Relaxed structures from a DFT study of CO adsorbed on Al/Rh-terminated RhAl(110)

They can include metastable forms and reference structures, such as a clean host or a free molecule. Learned potentials proposed many of the starting structures, and made any amorphous part.

A slab (Al32CORh32), relaxed in rev-vdW-DF2 with the first 32 atoms held:
66
Lattice="10.3569 0 0 -3.4523 9.7646 0 0 0 22.5" pbc="T T F"
Rh 0.863 1.221 6
Al 3.452 1.221 6
Rh 6.042 1.221 6
Al 8.631 1.221 6
Al 0 3.662 6
Rh 2.589 3.662 6
Al 5.178 3.662 6
Rh 7.768 3.662 6
Rh -0.863 6.103 6
Al 1.726 6.103 6
Rh 4.315 6.103 6
Al 6.905 6.103 6
Al -1.726 8.544 6
Rh 0.863 8.544 6
Al 3.452 8.544 6
Rh 6.042 8.544 6
Al 0 0 8.114
Rh 2.589 0 8.114
Al 5.178 0 8.114
Rh 7.768 0 8.114
Rh -0.863 2.441 8.114
Al 1.726 2.441 8.114
Rh 4.315 2.441 8.114
Al 6.905 2.441 8.114
Al -1.726 4.882 8.114
Rh 0.863 4.882 8.114
Al 3.452 4.882 8.114
Rh 6.042 4.882 8.114
Rh -2.589 7.324 8.114
Al 0 7.324 8.114
Rh 2.589 7.324 8.114
Al 5.179 7.324 8.114
Rh 0.861 1.222 10.182
Al 3.452 1.216 10.243
Rh 6.042 1.222 10.186
Al 8.633 1.224 10.25
Al -0.003 3.658 10.249
Rh 2.589 3.66 10.186
Al 5.179 3.666 10.243
Rh 7.769 3.66 10.182
Rh -0.865 6.102 10.186
Rh 4.274 6.132 10.214
Al 6.901 6.101 10.243
Al -1.722 8.546 10.243
Rh 0.905 8.514 10.214
Rh 6.043 8.545 10.186
Al 1.714 6.085 10.253
Al 3.465 8.561 10.253
Rh 4.315 2.441 12.249
Rh 6.038 4.885 12.238
Rh -2.589 7.323 12.249
Rh -0.86 9.762 12.238
Rh 7.772 0.006 12.255
Rh -0.863 2.441 12.257
Rh 0.859 4.876 12.255
Al 0.012 0.007 12.448
Al 5.165 0.033 12.413
Al 1.723 2.428 12.448
Al 6.908 2.455 12.448
Al 3.466 4.849 12.412
Al 8.619 4.875 12.448
Al -0.036 7.325 12.413
Al 5.214 7.321 12.413
Rh 2.589 7.323 12.456
C 2.588 7.317 14.331
O 2.587 7.313 15.486

A slab (Al32CORh32), relaxed in rev-vdW-DF2 with the first 32 atoms held:
66
Lattice="10.3569 0 0 -3.4523 9.7646 0 0 0 22.5" pbc="T T F"
Rh 0.863 1.221 6
Al 3.452 1.221 6
Rh 6.042 1.221 6
Al 8.631 1.221 6
Al 0 3.662 6
Rh 2.589 3.662 6
Al 5.178 3.662 6
Rh 7.768 3.662 6
Rh -0.863 6.103 6
Al 1.726 6.103 6
Rh 4.315 6.103 6
Al 6.905 6.103 6
Al -1.726 8.544 6
Rh 0.863 8.544 6
Al 3.452 8.544 6
Rh 6.042 8.544 6
Al 0 0 8.114
Rh 2.589 0 8.114
Al 5.178 0 8.114
Rh 7.768 0 8.114
Rh -0.863 2.441 8.114
Al 1.726 2.441 8.114
Rh 4.315 2.441 8.114
Al 6.905 2.441 8.114
Al -1.726 4.882 8.114
Rh 0.863 4.882 8.114
Al 3.452 4.882 8.114
Rh 6.042 4.882 8.114
Rh -2.589 7.324 8.114
Al 0 7.324 8.114
Rh 2.589 7.324 8.114
Al 5.179 7.324 8.114
Rh 0.869 1.214 10.187
Rh 6.036 1.228 10.187
Al 8.631 1.22 10.238
Al 0.011 3.654 10.241
Rh 2.598 3.659 10.187
Rh 7.752 3.67 10.197
Rh -0.875 6.115 10.197
Al 1.726 6.103 10.238
Rh 4.329 6.09 10.198
Al 6.905 6.103 10.249
Rh 0.855 8.547 10.187
Rh 6.058 8.536 10.197
Al 3.442 8.551 10.242
Al 3.453 1.221 10.254
Al 5.174 3.655 10.252
Al -1.721 8.551 10.252
Rh 7.758 0.025 12.242
Rh -0.853 2.416 12.242
Rh 0.89 4.882 12.242
Rh 2.563 7.324 12.242
Rh 4.328 2.459 12.264
Rh -0.875 9.747 12.263
Al 5.178 0 12.435
Al 1.727 2.441 12.435
Al -1.627 4.813 12.376
Rh 6.102 4.966 12.358
Rh 7.71 7.241 12.357
Al 5.082 7.392 12.38
Al 6.908 2.461 12.47
Al 3.471 4.893 12.471
Al -0.017 7.314 12.47
Al 6.901 9.744 12.471
C 6.916 6.099 13.889
O 6.926 6.094 15.066

A slab (Al32CORh32), relaxed in rev-vdW-DF2 with the first 32 atoms held:
66
Lattice="10.3569 0 0 -3.4523 9.7646 0 0 0 22.5" pbc="T T F"
Rh 0.863 1.221 6
Al 3.452 1.221 6
Rh 6.042 1.221 6
Al 8.631 1.221 6
Al 0 3.662 6
Rh 2.589 3.662 6
Al 5.178 3.662 6
Rh 7.768 3.662 6
Rh -0.863 6.103 6
Al 1.726 6.103 6
Rh 4.315 6.103 6
Al 6.905 6.103 6
Al -1.726 8.544 6
Rh 0.863 8.544 6
Al 3.452 8.544 6
Rh 6.042 8.544 6
Al 0 0 8.114
Rh 2.589 0 8.114
Al 5.178 0 8.114
Rh 7.768 0 8.114
Rh -0.863 2.441 8.114
Al 1.726 2.441 8.114
Rh 4.315 2.441 8.114
Al 6.905 2.441 8.114
Al -1.726 4.882 8.114
Rh 0.863 4.882 8.114
Al 3.452 4.882 8.114
Rh 6.042 4.882 8.114
Rh -2.589 7.324 8.114
Al 0 7.324 8.114
Rh 2.589 7.324 8.114
Al 5.179 7.324 8.114
Rh 0.876 1.208 10.198
Al 3.452 1.221 10.249
Rh 6.029 1.233 10.197
Al 8.631 1.22 10.238
Al -0.01 3.669 10.242
Rh 2.605 3.654 10.197
Rh 7.759 3.665 10.187
Rh -0.869 6.11 10.187
Al 1.726 6.103 10.238
Rh 4.321 6.096 10.187
Al 3.463 8.537 10.242
Rh 6.05 8.541 10.186
Rh 0.847 8.552 10.198
Al 5.183 3.668 10.252
Al 6.905 6.103 10.254
Al -1.731 8.537 10.252
Rh 7.795 -0.001 12.242
Rh 9.467 2.442 12.242
Rh 0.854 4.907 12.242
Rh 2.599 7.298 12.242
Rh 6.029 4.865 12.263
Rh -2.576 7.341 12.264
Rh 2.648 0.083 12.358
Rh 4.257 2.358 12.358
Al 1.629 2.51 12.379
Al -1.726 4.883 12.435
Al 5.179 7.323 12.434
Al 1.824 9.696 12.378
Al 0.018 0.01 12.47
Al 6.886 2.43 12.471
Al 3.449 4.862 12.471
Al 0.004 7.344 12.471
C 3.46 1.222 13.889
O 3.459 1.215 15.066
